Relaxed structures from a DFT study of C on Al's site in Al2O3 (R-3c)

They can include metastable forms and reference structures, such as a clean host or a free molecule. Learned potentials proposed many of the starting structures, and made any amorphous part.

A periodic cell (Al75CO114, charge +1), relaxed in HSE06:
190
Lattice="4.7529 10.9763 -4.3267 7.1293 -9.6043 -4.3267 -11.8822 -1.372 -4.3267" pbc="T T T"
O -0.725 -1.479 -11.916
O 1.651 0.109 -11.888
O -0.934 1.365 -11.89
Al -0.008 -0.003 -11.039
Al -0.006 -2.74 -10.572
Al -2.388 1.369 -10.557
Al 2.376 1.372 -10.533
O -3.821 -4.14 -9.752
O -1.624 -5.346 -9.719
O 0.921 -4.109 -9.735
O 3.101 -2.861 -9.74
O -1.658 -2.847 -9.737
O -4.051 -1.27 -9.726
O 0.721 -1.264 -9.741
O 5.491 -1.265 -9.74
O -1.466 -0.007 -9.74
O 3.304 -0.005 -9.741
O -4.046 1.254 -9.726
O 0.719 1.257 -9.741
O 5.486 1.258 -9.741
O -1.653 2.861 -9.74
O 3.104 2.865 -9.741
O -3.832 4.118 -9.732
O 0.919 4.123 -9.741
O -1.644 5.373 -9.735
Al -4.747 -5.502 -8.899
Al 0.018 -5.462 -8.863
Al -2.389 -1.359 -8.898
Al 2.373 -1.364 -8.89
Al 7.123 -1.388 -8.898
Al -4.765 2.749 -8.9
Al 0.007 2.743 -8.89
Al 4.747 2.738 -8.89
Al -2.365 6.831 -8.863
Al -4.761 -8.247 -8.373
Al -2.375 -4.103 -8.407
Al 2.385 -4.109 -8.41
Al -4.794 0.001 -8.414
Al 0.01 0.009 -8.395
Al 4.739 0.006 -8.395
Al 9.492 -0.004 -8.407
Al -2.377 4.105 -8.41
Al 2.377 4.102 -8.395
Al -4.738 8.234 -8.373
O -0.921 -9.6 -7.561
O -3.109 -8.345 -7.561
O -5.476 -6.749 -7.581
O -0.729 -6.735 -7.563
O -3.297 -5.494 -7.589
O 1.459 -5.481 -7.565
O -5.479 -4.225 -7.576
O -0.729 -4.213 -7.561
O 4.041 -4.247 -7.576
O 6.422 -2.659 -7.576
O -3.123 -2.629 -7.578
O 1.647 -2.64 -7.564
O -0.933 -1.364 -7.564
O 3.851 -1.416 -7.616
O 8.59 -1.389 -7.578
O -5.774 -1.334 -7.561
O -3.139 -0.117 -7.576
O 1.654 -0.124 -7.588
O 6.399 -0.125 -7.563
O -5.531 1.482 -7.568
O -0.777 1.489 -7.616
O 4.032 1.496 -7.588
O 8.765 1.477 -7.561
O -3.324 2.74 -7.576
O 1.44 2.745 -7.588
O 6.215 2.747 -7.564
O -5.491 4.008 -7.565
O -0.735 4.01 -7.564
O 4.053 4.044 -7.616
O 8.769 4.005 -7.565
O -7.862 5.601 -7.576
O -3.101 5.593 -7.565
O 1.66 5.605 -7.564
O -5.677 6.865 -7.581
O -0.91 6.853 -7.561
O -3.093 8.114 -7.563
Al -7.126 -6.862 -6.725
Al -2.377 -6.852 -6.712
Al 2.372 -6.862 -6.725
Al 4.763 -2.758 -6.748
Al -4.759 -2.747 -6.736
Al 0 -2.73 -6.726
Al 9.51 -2.746 -6.736
Al -2.395 1.37 -6.748
Al 7.115 1.366 -6.726
Al -7.128 1.453 -6.67
Al -4.754 5.493 -6.725
Al 0.011 5.48 -6.726
Al 4.759 5.505 -6.748
Al -2.371 9.6 -6.712
Al 2.376 1.372 -6.562
Al -2.395 -1.373 -6.26
Al 2.39 -1.371 -6.276
Al 7.137 -1.386 -6.26
Al -0.007 2.731 -6.276
Al 4.744 2.756 -6.276
Al 2.384 6.876 -6.26
Al 2.375 -9.61 -6.246
Al -4.748 -5.486 -6.246
Al 0.001 -5.477 -6.23
Al 4.74 -5.492 -6.249
Al -7.091 -1.445 -6.183
Al -9.463 2.815 -6.183
Al -4.751 2.756 -6.249
Al -2.369 6.853 -6.23
Al 7.137 6.852 -6.249
O 3.163 0.038 -5.518
O 0.826 1.357 -5.518
O 3.137 2.721 -5.518
O 3.097 -8.123 -5.408
O 0.926 -6.859 -5.413
O 5.664 -6.871 -5.393
O -1.651 -5.588 -5.414
O 3.104 -5.601 -5.405
O 7.877 -5.642 -5.444
O -8.765 -4.007 -5.393
O -4.014 -4.001 -5.41
O 0.732 -3.984 -5.4
O 5.494 -4.027 -5.412
O -6.196 -2.781 -5.393
O 3.314 -2.758 -5.414
O -1.453 -2.718 -5.4
O -8.747 -1.48 -5.38
O -4.053 -1.482 -5.425
O 5.501 -1.522 -5.415
O 0.746 -1.45 -5.377
O -6.45 0.115 -5.444
O -1.693 0.113 -5.415
O -8.605 1.398 -5.38
O -3.86 1.372 -5.412
O 5.634 1.372 -5.377
O -6.408 2.646 -5.393
O -1.671 2.624 -5.414
O -4.028 4.228 -5.405
O 0.746 4.195 -5.377
O 5.483 4.251 -5.414
O -1.441 5.474 -5.4
O 3.319 5.526 -5.415
O 0.747 6.732 -5.4
O 5.493 6.772 -5.412
O 3.118 8.366 -5.425
O 0.917 9.593 -5.41
Al 4.701 -0.06 -4.676
Al -0.027 0.074 -4.677
Al 2.453 4.102 -4.676
Al -2.361 -4.112 -4.571
Al 2.385 -4.109 -4.573
Al -4.769 0.001 -4.573
Al -2.376 4.104 -4.573
Al 4.76 8.245 -4.573
Al 4.72 -8.228 -4.536
Al -9.507 0 -4.497
Al 2.365 -6.855 -4.084
Al -4.744 -2.753 -4.081
Al 4.76 -2.759 -4.098
Al 0.02 -2.71 -4.087
Al -2.395 1.372 -4.098
Al 0.018 5.453 -4.087
Al 4.761 5.503 -4.098
Al -7.14 1.386 -4.046
O -3.093 -2.842 -3.251
O -5.487 -1.259 -3.263
O -5.485 1.256 -3.254
O 1.657 -5.352 -3.249
O -0.909 -4.084 -3.249
O 3.839 -4.11 -3.238
O 1.671 -2.812 -3.241
O -0.646 -1.193 -3.234
O 4.031 -1.235 -3.238
O -3.297 -0.004 -3.249
O 1.726 0.259 -3.194
O -0.71 1.242 -3.238
C 2.375 1.372 -3.219
O 3.665 1.366 -3.194
O 1.736 2.491 -3.194
O -3.103 2.846 -3.238
O -0.896 4.074 -3.241
O 3.806 4.109 -3.238
O 1.665 5.272 -3.234
Al -2.378 -1.366 -2.409
Al 2.444 -1.415 -2.343
Al -0.073 2.706 -2.343
Al -0.083 0.003 -1.857
O 0.946 -1.333 -1.118
O -1.688 -0.104 -1.066
O 0.713 1.454 -1.053

A periodic cell (Al75CO114, net moment 1 μB), relaxed in HSE06:
190
Lattice="4.7529 10.9763 -4.3267 7.1293 -9.6043 -4.3267 -11.8822 -1.372 -4.3267" pbc="T T T"
O -0.709 -1.481 -11.907
O 1.675 0.115 -11.914
O -0.908 1.378 -11.9
Al 0.008 0.004 -11.058
Al -0.001 -2.753 -10.572
Al -2.375 1.376 -10.58
Al 2.382 1.383 -10.545
O -3.978 -1.249 -9.788
O -1.648 -5.385 -9.732
O -3.83 -4.111 -9.729
O 0.914 -4.14 -9.736
O -1.642 -2.858 -9.735
O 3.092 -2.871 -9.724
O 0.734 -1.261 -9.748
O 5.479 -1.264 -9.721
O -1.443 0.006 -9.742
O 3.295 0.002 -9.721
O -4.016 1.274 -9.736
O 0.73 1.266 -9.741
O 5.483 1.261 -9.721
O -1.65 2.871 -9.739
O 3.096 2.873 -9.724
O -3.837 4.121 -9.728
O 0.906 4.14 -9.734
O -1.666 5.412 -9.73
Al -4.754 -5.479 -8.891
Al -0.005 -5.507 -8.895
Al -2.371 -1.367 -8.903
Al 2.37 -1.377 -8.878
Al 7.135 -1.375 -8.878
Al -4.761 2.739 -8.891
Al -0.003 2.754 -8.895
Al 4.751 2.751 -8.878
Al -2.414 6.852 -8.85
Al -4.753 -8.22 -8.413
Al -2.375 -4.109 -8.41
Al 2.371 -4.123 -8.402
Al -4.749 -0.006 -8.444
Al -0.001 0.003 -8.413
Al 4.752 0 -8.381
Al 9.513 -0.001 -8.402
Al -2.388 4.11 -8.413
Al 2.372 4.123 -8.402
Al -4.756 8.193 -8.366
O -5.575 -1.381 -7.7
O -3.104 -8.334 -7.561
O -5.483 -6.736 -7.568
O -0.748 -6.739 -7.56
O -3.308 -5.468 -7.56
O 1.448 -5.507 -7.581
O -0.726 -4.23 -7.571
O 4.029 -4.242 -7.582
O -3.092 -2.629 -7.567
O 1.639 -2.637 -7.579
O 6.404 -2.639 -7.58
O -0.914 -1.371 -7.574
O 3.825 -1.378 -7.581
O 8.593 -1.378 -7.579
O -3.089 -0.11 -7.58
O 1.641 -0.112 -7.58
O 6.409 -0.114 -7.581
O -0.734 1.489 -7.578
O 4.022 1.492 -7.581
O 8.787 1.494 -7.582
O -3.308 2.736 -7.568
O 1.441 2.747 -7.582
O 6.211 2.75 -7.58
O -5.494 3.985 -7.56
O -0.741 4.013 -7.574
O 4.025 4.015 -7.579
O 8.785 4.006 -7.577
O -7.857 5.602 -7.571
O -3.115 5.595 -7.561
O 1.635 5.615 -7.581
O -5.674 6.838 -7.56
O -0.939 6.882 -7.587
O -0.919 -9.586 -7.525
O -5.501 -4.206 -7.548
O -5.491 1.456 -7.548
O -3.123 8.114 -7.525
Al -4.788 -2.663 -6.797
Al -7.184 1.301 -6.797
Al -7.135 -6.855 -6.736
Al 2.375 -6.871 -6.732
Al -2.401 -6.84 -6.712
Al 0.003 -2.741 -6.731
Al 4.755 -2.741 -6.731
Al 9.501 -2.743 -6.731
Al -2.38 1.364 -6.736
Al 2.377 1.368 -6.731
Al 7.124 1.372 -6.731
Al -4.759 5.458 -6.712
Al -0.009 5.494 -6.732
Al 4.753 5.483 -6.731
Al -2.377 9.604 -6.678
Al -4.776 -5.453 -6.251
Al 4.755 -5.493 -6.253
Al -2.38 -1.373 -6.259
Al -9.504 2.742 -6.259
Al -4.773 2.707 -6.251
Al -0.006 2.744 -6.253
Al 7.129 6.863 -6.259
Al 2.382 -9.616 -6.219
Al -0.008 -5.484 -6.246
Al 2.393 -1.366 -6.232
Al 7.114 -1.36 -6.232
Al 4.749 2.726 -6.232
Al -2.39 6.86 -6.219
Al 2.384 6.864 -6.246
C -7.13 -1.372 -5.58
O 3.283 -2.792 -5.462
O 3.069 2.668 -5.462
O 3.107 -8.126 -5.414
O 0.916 -6.866 -5.421
O 5.687 -6.867 -5.412
O -1.667 -5.583 -5.409
O 3.102 -5.614 -5.415
O 7.863 -5.599 -5.402
O -8.77 -3.987 -5.398
O 0.721 -4.01 -5.408
O 5.487 -4.02 -5.409
O -4.106 -3.947 -5.392
O -1.464 -2.741 -5.405
O -4.046 -1.485 -5.398
O 0.73 -1.489 -5.402
O 5.474 -1.5 -5.431
O -1.652 0.105 -5.402
O 3.093 0.124 -5.43
O -3.855 1.34 -5.403
O -8.575 1.356 -5.398
O 0.904 1.374 -5.409
O 5.69 1.375 -5.431
O -6.413 2.533 -5.392
O -1.662 2.624 -5.412
O -4.039 4.203 -5.407
O 0.715 4.236 -5.416
O 5.474 4.227 -5.402
O -1.463 5.487 -5.414
O 3.295 5.496 -5.408
O 0.724 6.755 -5.421
O 5.487 6.754 -5.405
O 3.127 8.35 -5.409
O 0.939 9.602 -5.398
O -6.391 -2.525 -5.326
O -8.498 -1.437 -5.326
O -6.502 -0.155 -5.326
Al 4.762 -8.236 -4.568
Al -2.392 -4.104 -4.569
Al 2.377 -4.124 -4.576
Al 0.007 -0.004 -4.564
Al -2.385 4.109 -4.568
Al 2.369 4.118 -4.576
Al 4.77 8.238 -4.569
Al -9.495 0.035 -4.523
Al -4.729 -0.028 -4.523
Al 4.752 0 -4.385
Al 2.379 -6.862 -4.087
Al 0.005 -2.75 -4.084
Al 4.744 -2.746 -4.117
Al -2.367 1.365 -4.086
Al 2.378 1.379 -4.117
Al -0.004 5.486 -4.087
Al 4.744 5.486 -4.084
Al -4.719 -2.727 -4.039
Al -7.162 1.393 -4.039
O 3.967 -1.343 -3.374
O 3.982 1.351 -3.374
O 3.825 -4.131 -3.253
O -5.492 1.235 -3.26
O 1.639 2.868 -3.253
O -0.924 4.109 -3.251
O 1.646 -5.384 -3.247
O -0.924 -4.117 -3.244
O 1.645 -2.869 -3.24
O -3.087 -2.844 -3.233
O -5.467 -1.273 -3.198
O -0.705 -1.262 -3.233
O -3.289 -0.006 -3.234
O 1.483 0.005 -3.221
O -0.717 1.255 -3.242
O -3.106 2.841 -3.247
O 3.821 4.125 -3.24
O 1.643 5.382 -3.247
Al 2.463 -1.384 -2.47
Al -2.348 -1.362 -2.386
Al 0.007 2.745 -2.409
Al 0.041 0.001 -1.924
O 1.011 -1.332 -1.065
O -1.621 -0.111 -1.081
O 0.766 1.48 -1.076

A periodic cell (Al75CO114, charge -1), relaxed in HSE06:
190
Lattice="4.7529 10.9763 -4.3267 7.1293 -9.6043 -4.3267 -11.8822 -1.372 -4.3267" pbc="T T T"
O -0.739 -1.484 -11.907
O 1.65 0.114 -11.931
O -0.934 1.373 -11.904
Al 0.016 -0.011 -11.068
Al 0.021 -2.736 -10.574
Al 2.373 1.349 -10.574
Al -2.376 1.366 -10.578
O 0.911 -4.157 -9.793
O 3.101 -2.869 -9.764
O 0.718 -1.252 -9.764
O 5.521 -1.249 -9.793
O 3.31 0.004 -9.764
O 0.698 1.289 -9.793
O -1.651 -5.378 -9.731
O -3.834 -4.111 -9.729
O -1.641 -2.859 -9.729
O -4.022 -1.268 -9.732
O -1.469 -0.003 -9.734
O -4.033 1.253 -9.735
O 5.485 1.273 -9.734
O -1.657 2.859 -9.739
O 3.098 2.85 -9.729
O -3.836 4.107 -9.731
O 0.921 4.118 -9.731
O -1.645 5.377 -9.743
Al -4.758 -5.474 -8.891
Al 0.007 -5.487 -8.899
Al -2.365 -1.379 -8.889
Al 7.125 -1.368 -8.899
Al -4.763 2.736 -8.891
Al -0.002 2.737 -8.899
Al 4.741 2.738 -8.889
Al -2.379 6.86 -8.893
Al 2.377 -1.372 -8.716
Al -4.753 8.232 -8.51
Al -4.753 -8.225 -8.399
Al -2.358 -4.119 -8.402
Al 2.375 -4.115 -8.446
Al -4.73 0 -8.409
Al 0.002 0 -8.446
Al 4.752 -0.002 -8.446
Al 9.503 0.002 -8.411
Al -2.377 4.112 -8.411
Al 2.365 4.101 -8.402
O 1.615 -2.712 -7.698
O 3.917 -1.362 -7.698
O 1.597 -0.043 -7.698
O -0.915 -9.595 -7.58
O -3.1 -8.332 -7.576
O -0.728 -6.752 -7.572
O -5.487 -6.738 -7.573
O -3.289 -5.491 -7.567
O 1.452 -5.501 -7.583
O -5.447 -4.225 -7.56
O -0.717 -4.229 -7.563
O -3.077 -2.633 -7.558
O 6.397 -2.623 -7.563
O -5.628 -1.354 -7.555
O 8.587 -1.371 -7.572
O -3.081 -0.114 -7.569
O 6.414 -0.108 -7.583
O -5.477 1.475 -7.569
O -0.737 1.492 -7.583
O 8.771 1.487 -7.573
O -3.297 2.736 -7.573
O 1.449 2.735 -7.563
O 6.195 2.725 -7.569
O -5.475 3.992 -7.578
O -0.73 4.006 -7.572
O 4.011 3.981 -7.558
O 8.769 4.006 -7.569
O -7.87 5.597 -7.576
O -3.099 5.589 -7.58
O 1.642 5.594 -7.567
O -0.913 6.85 -7.576
O -5.677 6.859 -7.604
O -3.102 8.118 -7.604
O 4.005 -4.198 -7.539
O -0.884 -1.37 -7.539
O 4.009 1.45 -7.539
Al 0.138 -2.73 -6.767
Al 4.671 -2.633 -6.767
Al 2.321 1.245 -6.767
Al -7.137 -6.858 -6.726
Al -2.371 -6.868 -6.725
Al 2.369 -6.851 -6.731
Al -4.723 -2.73 -6.712
Al 9.509 -2.736 -6.725
Al -7.127 1.363 -6.726
Al -2.364 1.374 -6.731
Al 7.125 1.36 -6.731
Al -4.752 5.507 -6.742
Al -0.009 5.487 -6.725
Al 4.751 5.455 -6.712
Al -2.393 9.595 -6.742
Al 2.372 -9.602 -6.251
Al -0.001 -5.479 -6.26
Al 7.121 -1.378 -6.26
Al -4.748 2.746 -6.251
Al 0.009 2.74 -6.26
Al -4.741 -5.486 -6.244
Al 4.731 -5.445 -6.248
Al -7.123 -1.386 -6.198
Al -2.328 -1.375 -6.248
Al 4.726 2.703 -6.248
Al -9.513 2.753 -6.244
Al 2.373 6.849 -6.244
Al -2.394 6.874 -6.247
Al 7.114 6.861 -6.198
O 3.102 -8.11 -5.408
O 0.913 -6.86 -5.405
O 5.653 -6.829 -5.401
O -1.643 -5.601 -5.403
O 3.088 -5.574 -5.401
O 7.841 -5.577 -5.407
O -8.763 -4.016 -5.423
O -3.997 -4.003 -5.407
O 0.736 -3.999 -5.402
O 5.414 -3.954 -5.385
O -6.165 -2.742 -5.38
O -1.378 -2.712 -5.385
O -8.776 -1.465 -5.423
O -3.987 -1.482 -5.401
O 5.471 -1.48 -5.402
O -6.392 0.112 -5.405
O -1.618 0.113 -5.401
O 5.66 1.345 -5.401
O -8.588 1.375 -5.416
O -3.821 1.369 -5.408
O 0.923 1.362 -5.402
O 3.094 2.549 -5.385
O -6.4 2.624 -5.412
O -1.644 2.639 -5.405
O -4.016 4.217 -5.407
O 0.724 4.223 -5.403
O 5.463 4.194 -5.401
O -1.457 5.496 -5.402
O 3.285 5.462 -5.407
O 0.73 6.747 -5.404
O 5.461 6.71 -5.38
O 3.103 8.34 -5.416
O 0.928 9.609 -5.412
O 3.14 -2.549 -5.281
O 0.976 -1.445 -5.281
O 3.014 -0.123 -5.281
C 2.377 -1.372 -4.809
Al 4.751 -8.219 -4.565
Al -2.361 -4.119 -4.565
Al -9.505 -0.002 -4.566
Al -4.741 -0.006 -4.565
Al -2.376 4.129 -4.562
Al 2.367 4.104 -4.565
Al 4.754 8.234 -4.566
Al 2.338 -4.142 -4.511
Al -0.003 0.046 -4.511
Al 4.794 -0.021 -4.511
Al 2.365 -6.88 -4.082
Al -4.746 -2.748 -4.072
Al -7.126 1.373 -4.084
Al -2.388 1.391 -4.082
Al -0.007 5.505 -4.075
Al 4.747 5.484 -4.072
Al -0.025 -2.779 -4.048
Al 4.795 -2.749 -4.048
Al 2.359 1.41 -4.048
O -5.473 -1.25 -3.251
O 1.642 -5.426 -3.228
O -0.935 -4.147 -3.233
O 3.819 -4.111 -3.246
O 1.555 -2.988 -3.151
O -3.091 -2.856 -3.246
O -0.716 -1.252 -3.246
O 4.186 -1.276 -3.151
O -3.292 0.007 -3.242
O 1.388 0.147 -3.151
O 4.027 1.246 -3.246
O -5.474 1.265 -3.246
O -0.766 1.29 -3.228
O -3.113 2.876 -3.242
O 1.629 2.883 -3.233
O -0.934 4.14 -3.232
O 3.826 4.104 -3.246
O 1.647 5.385 -3.241
Al 2.377 -1.372 -2.715
Al -2.37 -1.366 -2.399
Al -0.027 2.762 -2.385
Al 0.009 0.012 -1.871
O 0.904 -1.38 -1.097
O -1.654 -0.104 -1.078
O 0.704 1.519 -1.053

A periodic cell (Al75CO114, charge +1), relaxed in DD-r2SCAN (32.2% exact exchange):
190
Lattice="4.7188 10.8976 -4.2966 7.0782 -9.5354 -4.2966 -11.797 -1.3622 -4.2966" pbc="T T T"
O -0.719 -1.468 -11.834
O 1.639 0.107 -11.807
O -0.925 1.355 -11.809
Al -0.007 -0.004 -10.963
Al -0.005 -2.721 -10.5
Al -2.37 1.359 -10.485
Al 2.359 1.362 -10.462
O -1.612 -5.31 -9.653
O -3.794 -4.11 -9.684
O 0.914 -4.081 -9.668
O -1.645 -2.826 -9.67
O 3.079 -2.84 -9.673
O -4.021 -1.262 -9.659
O 0.717 -1.256 -9.673
O 5.452 -1.258 -9.673
O -1.456 -0.007 -9.673
O 3.279 -0.006 -9.675
O -4.016 1.246 -9.66
O 0.714 1.248 -9.675
O 5.447 1.249 -9.673
O -1.64 2.839 -9.673
O 3.083 2.843 -9.675
O -3.805 4.088 -9.665
O 0.913 4.093 -9.673
O -1.632 5.335 -9.668
Al -4.713 -5.462 -8.837
Al 0.018 -5.424 -8.802
Al -2.371 -1.35 -8.836
Al 2.356 -1.355 -8.828
Al 7.072 -1.378 -8.836
Al -4.73 2.729 -8.838
Al 0.007 2.723 -8.828
Al 4.713 2.718 -8.828
Al -2.348 6.782 -8.802
Al -2.357 -4.074 -8.35
Al 2.369 -4.08 -8.353
Al -4.758 0.001 -8.357
Al 9.425 -0.005 -8.35
Al -2.359 4.075 -8.353
Al -4.726 -8.187 -8.318
Al 0.011 0.009 -8.339
Al 4.705 0.005 -8.339
Al 2.361 4.072 -8.339
Al -4.704 8.174 -8.318
O 3.823 -1.405 -7.562
O -0.77 1.477 -7.562
O 4.023 4.014 -7.562
O -0.913 -9.532 -7.51
O -3.086 -8.285 -7.51
O -5.437 -6.702 -7.529
O -0.724 -6.688 -7.512
O -3.272 -5.455 -7.537
O 1.449 -5.442 -7.514
O -5.439 -4.194 -7.524
O -0.723 -4.183 -7.509
O 4.012 -4.217 -7.524
O -3.1 -2.611 -7.525
O 1.635 -2.622 -7.513
O 6.375 -2.641 -7.523
O -0.925 -1.354 -7.512
O 8.529 -1.38 -7.525
O -5.731 -1.324 -7.508
O -3.116 -0.115 -7.523
O 1.642 -0.122 -7.535
O 6.353 -0.124 -7.512
O -5.491 1.47 -7.517
O 4.003 1.484 -7.535
O 8.702 1.465 -7.509
O -3.299 2.72 -7.524
O 1.432 2.725 -7.535
O 6.171 2.727 -7.513
O -5.452 3.979 -7.513
O -0.729 3.981 -7.513
O 8.706 3.976 -7.514
O -7.806 5.559 -7.524
O -3.079 5.552 -7.514
O 1.648 5.564 -7.512
O -5.635 6.816 -7.529
O -0.902 6.804 -7.509
O -3.071 8.057 -7.512
Al -7.075 -6.813 -6.678
Al -2.359 -6.804 -6.666
Al 2.355 -6.814 -6.678
Al -4.724 -2.727 -6.689
Al 0.001 -2.711 -6.679
Al 4.729 -2.739 -6.701
Al 9.441 -2.728 -6.689
Al -2.377 1.36 -6.701
Al 7.065 1.356 -6.679
Al 0.011 5.44 -6.679
Al -4.72 5.453 -6.678
Al 4.725 5.465 -6.701
Al -2.354 9.531 -6.666
Al -7.075 1.44 -6.626
Al 2.359 1.362 -6.518
Al 2.358 -9.542 -6.204
Al 4.707 -5.453 -6.207
Al -4.714 -5.446 -6.204
Al 0.002 -5.438 -6.189
Al -2.376 -1.363 -6.217
Al 2.372 -1.361 -6.234
Al 7.086 -1.376 -6.217
Al -4.717 2.736 -6.207
Al -0.006 2.712 -6.234
Al 4.71 2.735 -6.234
Al -2.352 6.803 -6.189
Al 2.367 6.825 -6.217
Al 7.086 6.802 -6.207
Al -7.041 -1.435 -6.142
Al -9.395 2.793 -6.142
O 3.14 0.037 -5.478
O 0.821 1.348 -5.478
O 3.116 2.701 -5.478
O 3.076 -8.066 -5.371
O 0.919 -6.811 -5.376
O 5.624 -6.822 -5.357
O 3.083 -5.561 -5.368
O 7.821 -5.601 -5.407
O -1.638 -5.548 -5.376
O -8.702 -3.978 -5.357
O -3.985 -3.974 -5.373
O 0.727 -3.957 -5.363
O 5.455 -3.999 -5.375
O -6.152 -2.761 -5.356
O -1.442 -2.699 -5.362
O 3.29 -2.738 -5.377
O -4.022 -1.471 -5.388
O 5.461 -1.509 -5.377
O -6.402 0.113 -5.407
O -1.678 0.111 -5.377
O -3.832 1.361 -5.375
O -6.361 2.626 -5.357
O -1.658 2.606 -5.377
O -3.998 4.196 -5.368
O 5.444 4.218 -5.377
O -1.431 5.435 -5.363
O 3.294 5.484 -5.377
O 0.742 6.684 -5.362
O 5.454 6.723 -5.375
O 3.096 8.305 -5.388
O 0.91 9.524 -5.373
O -8.685 -1.468 -5.346
O 0.741 -1.441 -5.341
O -8.543 1.385 -5.346
O 5.595 1.362 -5.341
O 0.741 4.164 -5.341
Al 4.667 -0.056 -4.64
Al -0.023 0.072 -4.64
Al 2.433 4.07 -4.64
Al 4.687 -8.17 -4.505
Al -2.344 -4.084 -4.539
Al 2.368 -4.08 -4.541
Al -9.438 0 -4.466
Al -4.734 0 -4.541
Al -2.359 4.075 -4.541
Al 4.726 8.185 -4.541
Al 2.348 -6.806 -4.057
Al -4.709 -2.733 -4.054
Al 0.019 -2.692 -4.061
Al 4.726 -2.738 -4.071
Al -2.376 1.362 -4.071
Al 0.018 5.415 -4.061
Al 4.726 5.462 -4.071
Al -7.087 1.375 -4.021
O 1.645 -5.315 -3.227
O -0.902 -4.056 -3.227
O 3.812 -4.08 -3.217
O -3.071 -2.822 -3.229
O 1.659 -2.792 -3.22
O -5.448 -1.251 -3.24
O -0.641 -1.187 -3.211
O 4.001 -1.227 -3.216
O -3.272 -0.004 -3.227
O 1.711 0.255 -3.178
O -5.445 1.247 -3.232
O -0.704 1.234 -3.216
C 2.359 1.362 -3.206
O 3.641 1.355 -3.178
O 1.724 2.476 -3.178
O -3.081 2.824 -3.217
O -0.889 4.045 -3.22
O 3.78 4.078 -3.216
O 1.652 5.234 -3.211
Al -2.36 -1.357 -2.392
Al 2.425 -1.405 -2.329
Al -0.07 2.688 -2.329
Al -0.082 0.003 -1.845
O 0.939 -1.324 -1.11
O -1.675 -0.104 -1.059
O 0.712 1.444 -1.05
